Relaxed structures from a DFT study of As on Ge's site at the 90° Shockley partial in Ge (Fd-3m)

They can include metastable forms and reference structures, such as a clean host or a free molecule. Learned potentials proposed many of the starting structures, and made any amorphous part.

The defect in the dipole's cell (AsGe575, charge -1), relaxed in r2SCAN:
576
Lattice="19.6782 -19.7375 0.0104 21.9969 19.7375 -0.0297 0 0 16.0607" pbc="T T T"
Ge 20.508 -16.856 0.019
Ge 22.789 -16.02 0.016
Ge 15.736 -13.565 0.02
Ge 22.695 -13.562 0.014
Ge 18.053 -12.737 0.02
Ge 24.973 -12.697 0.011
Ge 11.009 -10.295 0.017
Ge 18.02 -10.27 0.015
Ge 24.944 -10.256 0.009
Ge 20.342 -9.451 0.013
Ge 20.371 -6.989 0.012
Ge 27.262 -7.002 0.006
Ge 15.728 -6.157 0.006
Ge 22.695 -6.164 0.011
Ge 29.567 -6.2 0.033
Ge 8.613 -6.143 0.005
Ge 29.624 -3.758 0.041
Ge 15.831 -3.687 0.005
Ge 22.807 -3.704 0.004
Ge 3.825 -2.878 0.015
Ge 18.203 -2.878 0.006
Ge 25.142 -2.875 0.001
Ge 18.523 -0.426 0.008
Ge 1.128 0.415 0.033
Ge 20.855 0.42 -0.01
Ge 35.528 2.822 0.012
Ge 7.673 2.916 -0.006
Ge 21.155 2.871 -0.004
Ge 14.36 3.018 0.013
Ge 30.628 3.584 0.046
Ge 23.501 3.703 -0.004
Ge 37.83 3.707 0.005
Ge 16.663 3.763 0
Ge 30.654 6.087 0.014
Ge 16.724 6.199 0.004
Ge 23.614 6.164 -0.006
Ge 33.001 6.936 -0.005
Ge 19.029 7.004 -0.004
Ge 25.955 6.974 -0.002
Ge 25.985 9.444 -0.007
Ge 12.16 9.459 -0.013
Ge 19.049 9.452 -0.001
Ge 14.46 10.251 0.023
Ge 21.352 10.281 -0.01
Ge 28.317 10.263 0.005
Ge 21.315 12.737 -0.012
Ge 28.29 12.741 -0.012
Ge 16.723 13.507 -0.016
Ge 23.619 13.563 -0.016
Ge 23.519 16.024 -0.016
Ge 18.888 16.836 -0.017
Ge 3.494 -0.414 0.079
Ge 7.949 0.45 0.067
Ge 14.439 12.682 0.065
Ge 31.924 -2.977 0.168
Ge 13.927 0.64 0.27
Ge 32.484 -0.637 0.696
Ge 11.605 0.647 1.298
Ge 34.794 -0.628 1.732
Ge 11.044 2.999 1.837
Ge 12.195 -6.081 1.945
Ge 12.233 -3.577 1.869
Ge 24.338 0.409 1.942
Ge 8.716 7.064 1.938
Ge 17.05 -16.856 2.029
Ge 19.343 -16.016 2.029
Ge 19.234 -13.559 2.024
Ge 26.125 -13.529 2.002
Ge 14.508 -12.789 2.027
Ge 21.536 -12.734 2.02
Ge 14.504 -10.295 2.013
Ge 21.5 -10.278 2.016
Ge 28.377 -10.253 1.986
Ge 16.841 -9.46 2.025
Ge 30.689 -9.498 2.004
Ge 9.84 -9.436 2.026
Ge 23.802 -9.444 2.018
Ge 30.686 -7.08 2.019
Ge 16.874 -6.981 2.024
Ge 23.827 -6.994 2.017
Ge 9.844 -6.928 2.008
Ge 19.218 -6.168 2.022
Ge 26.135 -6.173 2.012
Ge 5.028 -3.688 2.028
Ge 19.329 -3.702 2.021
Ge 26.232 -3.722 2.011
Ge 35.22 -3.017 2.013
Ge 21.679 -2.873 2.011
Ge 28.538 -2.91 2.049
Ge 7.35 -2.828 2.039
Ge 14.675 -2.813 1.992
Ge 28.808 -0.453 1.971
Ge 21.968 -0.419 1.99
Ge 17.494 0.425 2.039
Ge 39.368 0.418 1.992
Ge 4.267 2.885 2.015
Ge 17.723 2.881 2.012
Ge 24.661 2.861 1.989
Ge 34.177 3.537 2.01
Ge 27.055 3.643 1.989
Ge 20.044 3.705 2.008
Ge 6.511 3.767 1.98
Ge 13.272 3.898 1.993
Ge 27.134 6.126 1.993
Ge 34.166 6.058 1.998
Ge 20.15 6.162 2.003
Ge 13.3 6.304 2.008
Ge 29.494 6.923 2.038
Ge 15.61 7.033 2.012
Ge 22.469 6.994 2.002
Ge 29.509 9.427 2.009
Ge 15.613 9.459 2.026
Ge 22.501 9.456 2
Ge 17.905 10.28 2.006
Ge 24.823 10.279 1.999
Ge 17.867 12.722 2.006
Ge 24.796 12.746 1.995
Ge 20.153 13.556 1.998
Ge 27.115 13.581 1.997
Ge 20.046 16.006 1.99
Ge 22.325 16.846 1.99
Ge 22.016 19.308 2.003
Ge 32.971 -6.283 2.107
Ge 15.182 -0.385 2.081
Ge 4.67 0.435 2.085
Ge 31.72 2.765 2.118
Ge 32.958 -3.861 2.171
Ge 7.084 -0.356 2.192
Ge 31.095 0.362 2.425
Ge 11.748 -0.359 3.601
Ge 35.762 0.355 3.835
Ge 11.127 -2.764 3.907
Ge 38.174 -0.439 3.941
Ge 27.66 0.384 3.947
Ge 9.889 3.852 3.86
Ge 9.874 6.274 3.921
Ge 20.515 -16.852 4.035
Ge 22.793 -16.012 4.034
Ge 15.729 -13.583 4.027
Ge 22.69 -13.562 4.027
Ge 18.048 -12.75 4.03
Ge 24.977 -12.731 4.02
Ge 11.008 -10.302 4.027
Ge 18.02 -10.284 4.026
Ge 24.937 -10.288 4.019
Ge 20.341 -9.462 4.025
Ge 27.229 -9.47 4.001
Ge 13.335 -9.428 4.014
Ge 20.372 -7 4.022
Ge 27.232 -7.044 4.013
Ge 13.351 -6.924 3.984
Ge 29.54 -6.308 4.018
Ge 22.69 -6.168 4.022
Ge 8.679 -6.058 4.027
Ge 15.711 -6.129 4.03
Ge 29.573 -3.904 4.031
Ge 36.333 -3.774 4.046
Ge 22.798 -3.711 4.016
Ge 15.79 -3.648 4.034
Ge 8.668 -3.536 4.016
Ge 3.794 -2.886 4.027
Ge 18.186 -2.864 4.033
Ge 25.117 -2.884 4.012
Ge 3.474 -0.422 4.033
Ge 25.349 -0.429 3.986
Ge 1.148 0.424 4.012
Ge 20.874 0.415 4.034
Ge 28.171 2.811 4.031
Ge 35.494 2.827 3.987
Ge 14.298 2.911 3.976
Ge 21.169 2.869 4.01
Ge 7.624 3.014 4.014
Ge 16.609 3.713 4.014
Ge 23.517 3.697 4.001
Ge 37.815 3.686 3.998
Ge 16.703 6.165 4.017
Ge 23.625 6.164 4.002
Ge 33.001 6.928 4.016
Ge 19.012 6.985 4.009
Ge 25.97 6.975 4
Ge 12.16 7.069 4.014
Ge 19.039 9.436 4.008
Ge 12.154 9.487 4.023
Ge 26.005 9.456 3.999
Ge 14.466 10.242 4.042
Ge 21.341 10.271 4.009
Ge 28.341 10.293 4.01
Ge 21.306 12.728 4.005
Ge 28.337 12.788 3.997
Ge 16.719 13.522 4.024
Ge 23.608 13.554 4.001
Ge 23.497 16.011 3.997
Ge 18.898 16.848 4
Ge 18.503 -0.412 4.085
Ge 14.037 0.451 4.058
Ge 30.65 6.081 4.077
Ge 14.451 12.663 4.079
Ge 31.8 -3.001 4.188
Ge 30.611 3.578 4.155
Ge 8.052 0.625 4.296
Ge 31.242 -0.649 4.727
Ge 10.363 0.637 5.335
Ge 28.921 -0.642 5.754
Ge 39.35 0.411 5.947
Ge 10.925 2.978 5.866
Ge 17.021 -16.863 6.04
Ge 19.324 -16.029 6.042
Ge 19.224 -13.568 6.041
Ge 26.123 -13.514 6.041
Ge 14.555 -12.742 6.036
Ge 21.529 -12.744 6.038
Ge 14.527 -10.264 6.018
Ge 21.49 -10.287 6.035
Ge 28.384 -10.263 6.002
Ge 23.793 -9.46 6.026
Ge 30.683 -9.465 6.039
Ge 9.838 -9.443 6.037
Ge 16.859 -9.447 6.032
Ge 16.887 -6.978 6.026
Ge 23.811 -7.013 6.028
Ge 30.681 -7.045 6.045
Ge 9.844 -6.937 6.029
Ge 19.229 -6.168 6.029
Ge 26.116 -6.206 6.019
Ge 12.191 -6.088 6.008
Ge 26.178 -3.771 6.023
Ge 5.013 -3.709 6.021
Ge 19.343 -3.707 6.028
Ge 12.219 -3.587 5.977
Ge 28.477 -3.017 6.01
Ge 21.69 -2.874 6.029
Ge 35.171 -2.919 6.032
Ge 7.315 -2.824 6.014
Ge 34.897 -0.454 5.959
Ge 21.986 -0.424 6.035
Ge 24.318 0.423 6.015
Ge 4.272 2.897 6.029
Ge 17.707 2.872 6.023
Ge 24.64 2.874 6.018
Ge 13.234 3.743 5.995
Ge 20.038 3.697 6.014
Ge 27.014 3.68 6.021
Ge 34.321 3.666 6.033
Ge 6.521 3.789 6.042
Ge 34.232 6.142 6.019
Ge 13.269 6.189 6.006
Ge 20.146 6.159 6.015
Ge 27.118 6.151 6.019
Ge 8.732 7.043 5.957
Ge 15.576 6.987 6.027
Ge 22.47 6.983 6.011
Ge 15.596 9.426 6.044
Ge 22.501 9.446 6.011
Ge 29.5 9.451 6.025
Ge 17.896 10.246 6.019
Ge 24.823 10.265 6.009
Ge 17.871 12.688 6.015
Ge 24.791 12.732 6.004
Ge 20.148 13.556 6.012
Ge 27.108 13.563 6.004
Ge 20.051 16.013 6.012
Ge 22.333 16.851 6.008
Ge 22.037 19.318 5.983
Ge 32.978 -6.267 6.091
Ge 32.956 -3.846 6.143
Ge 14.631 -2.815 6.066
Ge 6.804 -0.387 6.125
Ge 4.501 0.43 6.066
Ge 17.322 0.429 6.093
Ge 31.997 2.802 6.142
Ge 29.47 6.963 6.052
Ge 14.896 -0.347 6.196
Ge 32.623 0.393 6.44
Ge 10.226 -0.39 7.612
Ge 10.849 -2.801 7.911
Ge 27.946 0.338 7.857
Ge 36.041 0.385 7.931
Ge 9.891 3.839 7.908
Ge 20.507 -16.856 8.049
Ge 22.788 -16.02 8.046
Ge 22.695 -13.562 8.044
Ge 24.973 -12.697 8.04
Ge 11.009 -10.295 8.047
Ge 18.02 -10.27 8.045
Ge 24.944 -10.255 8.036
Ge 13.345 -9.452 8.029
Ge 20.342 -9.451 8.043
Ge 27.246 -9.44 8.01
Ge 13.375 -6.964 8.001
Ge 20.371 -6.989 8.042
Ge 27.262 -7.002 8.024
Ge 15.728 -6.156 8.035
Ge 22.694 -6.164 8.037
Ge 29.567 -6.199 8.043
Ge 8.613 -6.143 8.035
Ge 36.315 -3.796 8.018
Ge 8.525 -3.666 8.023
Ge 15.83 -3.687 8.034
Ge 22.805 -3.703 8.042
Ge 3.825 -2.878 8.046
Ge 18.202 -2.878 8.035
Ge 25.139 -2.873 8.028
Ge 18.523 -0.426 8.038
Ge 25.519 -0.43 7.962
Ge 38.343 -0.435 7.991
Ge 20.855 0.42 8.018
Ge 28.217 2.811 7.991
Ge 35.529 2.823 8.042
Ge 7.673 2.917 8.024
Ge 21.155 2.871 8.025
Ge 14.36 3.018 8.043
Ge 23.5 3.703 8.025
Ge 37.831 3.707 8.035
Ge 16.663 3.763 8.03
Ge 30.654 6.089 8.045
Ge 16.724 6.199 8.033
Ge 23.614 6.164 8.024
Ge 9.866 6.261 7.964
Ge 33.002 6.937 8.025
Ge 12.163 7.038 8.01
Ge 19.029 7.004 8.025
Ge 25.955 6.974 8.027
Ge 25.985 9.444 8.022
Ge 12.159 9.461 8.019
Ge 19.05 9.452 8.028
Ge 21.352 10.281 8.02
Ge 28.317 10.263 8.035
Ge 21.316 12.737 8.017
Ge 28.29 12.741 8.018
Ge 16.723 13.508 8.015
Ge 23.62 13.563 8.014
Ge 23.52 16.024 8.014
Ge 18.888 16.836 8.02
Ge 15.736 -13.565 8.051
Ge 18.053 -12.736 8.051
Ge 29.622 -3.758 8.05
Ge 3.494 -0.414 8.11
Ge 1.128 0.415 8.063
Ge 7.949 0.45 8.097
Ge 30.627 3.587 8.076
Ge 14.46 10.25 8.053
Ge 14.439 12.681 8.083
Ge 31.921 -2.973 8.181
Ge 13.927 0.64 8.3
Ge 32.486 -0.635 8.715
Ge 11.605 0.647 9.328
Ge 34.793 -0.624 9.76
Ge 12.233 -3.577 9.899
Ge 11.044 2.999 9.867
Ge 26.125 -13.528 10.032
Ge 14.504 -10.294 10.043
Ge 21.499 -10.279 10.046
Ge 28.376 -10.252 10.012
Ge 30.686 -9.495 10.04
Ge 23.802 -9.446 10.047
Ge 30.692 -7.07 10.027
Ge 23.82 -6.996 10.045
Ge 9.844 -6.927 10.039
Ge 26.131 -6.183 10.03
Ge 12.196 -6.081 9.976
Ge 26.212 -3.735 10.049
Ge 35.214 -3.013 10.05
Ge 21.671 -2.871 10.042
Ge 28.516 -2.896 10.043
Ge 14.675 -2.814 10.022
Ge 21.965 -0.418 10.02
Ge 28.815 -0.432 10.01
Ge 24.335 0.412 9.967
Ge 39.369 0.419 10.023
Ge 4.267 2.886 10.046
Ge 17.723 2.881 10.042
Ge 24.659 2.863 10.02
Ge 34.181 3.54 10.041
Ge 27.053 3.648 10.018
Ge 20.044 3.705 10.037
Ge 6.512 3.767 10.011
Ge 13.273 3.896 10.024
Ge 27.133 6.129 10.023
Ge 34.168 6.061 10.028
Ge 20.151 6.162 10.033
Ge 13.301 6.301 10.039
Ge 15.611 7.032 10.043
Ge 22.469 6.995 10.031
Ge 8.717 7.064 9.968
Ge 29.509 9.429 10.039
Ge 22.502 9.456 10.03
Ge 17.906 10.278 10.036
Ge 24.823 10.279 10.028
Ge 17.869 12.721 10.035
Ge 24.796 12.746 10.025
Ge 20.154 13.555 10.028
Ge 27.116 13.581 10.027
Ge 20.05 16.006 10.022
Ge 22.328 16.847 10.022
Ge 22.017 19.309 10.034
Ge 17.05 -16.855 10.059
Ge 19.343 -16.016 10.059
Ge 19.234 -13.559 10.054
Ge 14.509 -12.788 10.057
Ge 21.537 -12.735 10.05
Ge 16.841 -9.46 10.055
Ge 9.84 -9.435 10.056
Ge 16.873 -6.981 10.054
Ge 32.981 -6.292 10.135
Ge 19.217 -6.168 10.052
Ge 5.03 -3.688 10.058
Ge 19.324 -3.702 10.052
Ge 7.351 -2.828 10.07
Ge 15.182 -0.385 10.111
Ge 4.67 0.435 10.116
Ge 17.493 0.425 10.068
Ge 31.724 2.774 10.148
Ge 29.494 6.925 10.068
Ge 15.615 9.458 10.055
Ge 32.949 -3.872 10.177
Ge 7.084 -0.356 10.222
Ge 31.107 0.368 10.448
Ge 11.748 -0.36 11.632
Ge 11.127 -2.764 11.937
Ge 35.763 0.357 11.865
Ge 9.889 3.851 11.89
Ge 24.94 -10.282 12.05
Ge 27.238 -9.469 12.031
Ge 13.335 -9.428 12.044
Ge 27.214 -7.035 12.044
Ge 13.35 -6.924 12.015
Ge 22.788 -3.713 12.046
Ge 8.669 -3.536 12.046
Ge 25.106 -2.879 12.043
Ge 25.341 -0.425 12.015
Ge 38.175 -0.439 11.971
Ge 1.149 0.426 12.043
Ge 27.649 0.395 11.975
Ge 35.496 2.828 12.017
Ge 14.299 2.909 12.007
Ge 21.168 2.871 12.04
Ge 7.624 3.014 12.044
Ge 16.61 3.712 12.045
Ge 23.515 3.699 12.031
Ge 37.817 3.686 12.028
Ge 16.704 6.164 12.047
Ge 23.625 6.165 12.032
Ge 9.874 6.274 11.951
Ge 33.002 6.928 12.046
Ge 19.013 6.984 12.039
Ge 25.969 6.978 12.03
Ge 12.161 7.068 12.044
Ge 19.04 9.435 12.038
Ge 26.004 9.458 12.029
Ge 21.342 10.271 12.039
Ge 28.341 10.294 12.04
Ge 21.308 12.727 12.035
Ge 28.338 12.789 12.028
Ge 23.61 13.554 12.031
Ge 23.5 16.011 12.028
Ge 18.899 16.849 12.03
Ge 20.516 -16.85 12.065
Ge 22.795 -16.01 12.064
Ge 15.729 -13.583 12.057
Ge 22.693 -13.558 12.058
Ge 18.049 -12.75 12.06
Ge 24.981 -12.727 12.051
Ge 11.008 -10.302 12.058
Ge 18.02 -10.284 12.056
Ge 20.341 -9.463 12.055
Ge 20.37 -7.001 12.053
Ge 29.544 -6.347 12.054
Ge 22.688 -6.169 12.052
Ge 8.68 -6.057 12.057
Ge 15.711 -6.129 12.06
As 29.564 -3.899 12.062
Ge 36.333 -3.776 12.076
Ge 15.787 -3.648 12.065
Ge 3.796 -2.885 12.057
Ge 18.182 -2.863 12.063
Ge 3.476 -0.422 12.064
Ge 18.502 -0.412 12.115
Ge 14.038 0.449 12.088
Ge 20.872 0.417 12.064
Ge 28.17 2.821 12.06
Ge 30.65 6.083 12.107
Ge 12.156 9.487 12.053
Ge 14.469 10.238 12.072
Ge 14.457 12.658 12.109
Ge 16.724 13.52 12.054
Ge 31.827 -2.983 12.218
Ge 30.611 3.58 12.186
Ge 8.052 0.625 12.327
Ge 31.232 -0.632 12.756
Ge 10.363 0.637 13.366
Ge 28.918 -0.622 13.778
Ge 10.925 2.978 13.896
Ge 14.526 -10.265 14.049
Ge 28.383 -10.263 14.036
Ge 12.191 -6.089 14.039
Ge 26.166 -3.783 14.042
Ge 12.218 -3.587 14.009
Ge 7.316 -2.824 14.045
Ge 34.899 -0.453 13.988
Ge 24.314 0.426 14.047
Ge 39.351 0.412 13.977
Ge 24.639 2.877 14.048
Ge 13.235 3.741 14.025
Ge 20.038 3.698 14.045
Ge 27.011 3.686 14.049
Ge 13.27 6.186 14.035
Ge 20.146 6.159 14.046
Ge 27.117 6.155 14.049
Ge 8.732 7.042 13.987
Ge 22.47 6.984 14.042
Ge 22.501 9.446 14.042
Ge 17.898 10.245 14.049
Ge 24.823 10.265 14.04
Ge 17.872 12.687 14.046
Ge 24.791 12.732 14.035
Ge 20.15 13.556 14.042
Ge 27.108 13.563 14.035
Ge 20.054 16.013 14.04
Ge 22.335 16.852 14.037
Ge 22.038 19.319 14.013
Ge 17.022 -16.863 14.071
Ge 19.325 -16.028 14.073
Ge 19.224 -13.568 14.071
Ge 26.123 -13.513 14.072
Ge 14.554 -12.744 14.067
Ge 21.529 -12.744 14.068
Ge 21.49 -10.288 14.065
Ge 23.794 -9.462 14.058
Ge 30.681 -9.466 14.065
Ge 9.838 -9.443 14.067
Ge 16.858 -9.448 14.062
Ge 16.886 -6.978 14.056
Ge 23.805 -7.015 14.06
Ge 30.69 -7.04 14.101
Ge 9.844 -6.937 14.06
Ge 32.989 -6.275 14.124
Ge 19.228 -6.168 14.06
Ge 26.113 -6.216 14.062
Ge 5.014 -3.709 14.052
Ge 19.338 -3.707 14.057
Ge 28.464 -2.995 14.074
Ge 21.684 -2.874 14.059
Ge 35.166 -2.918 14.055
Ge 14.63 -2.815 14.098
Ge 21.983 -0.423 14.065
Ge 4.501 0.43 14.096
Ge 17.322 0.429 14.124
Ge 4.272 2.897 14.06
Ge 17.707 2.872 14.054
Ge 34.32 3.663 14.064
Ge 6.522 3.79 14.072
Ge 34.231 6.141 14.05
Ge 15.577 6.986 14.057
Ge 29.47 6.963 14.083
Ge 15.598 9.425 14.076
Ge 29.5 9.451 14.055
Ge 32.949 -3.856 14.192
Ge 6.804 -0.387 14.155
Ge 14.896 -0.347 14.227
Ge 31.996 2.798 14.171
Ge 32.625 0.386 14.48
Ge 10.226 -0.39 15.642
Ge 10.848 -2.801 15.943
Ge 27.94 0.344 15.899
Ge 9.891 3.839 15.938
Ge 27.246 -9.441 16.045
Ge 13.375 -6.964 16.032
Ge 36.315 -3.797 16.043
Ge 25.516 -0.431 15.991
Ge 38.343 -0.434 16.02
Ge 36.04 0.384 15.963
Ge 28.216 2.815 16.014
Ge 9.866 6.26 15.995
Ge 12.164 7.037 16.036
Ge 13.345 -9.452 16.059
Ge 8.525 -3.666 16.054
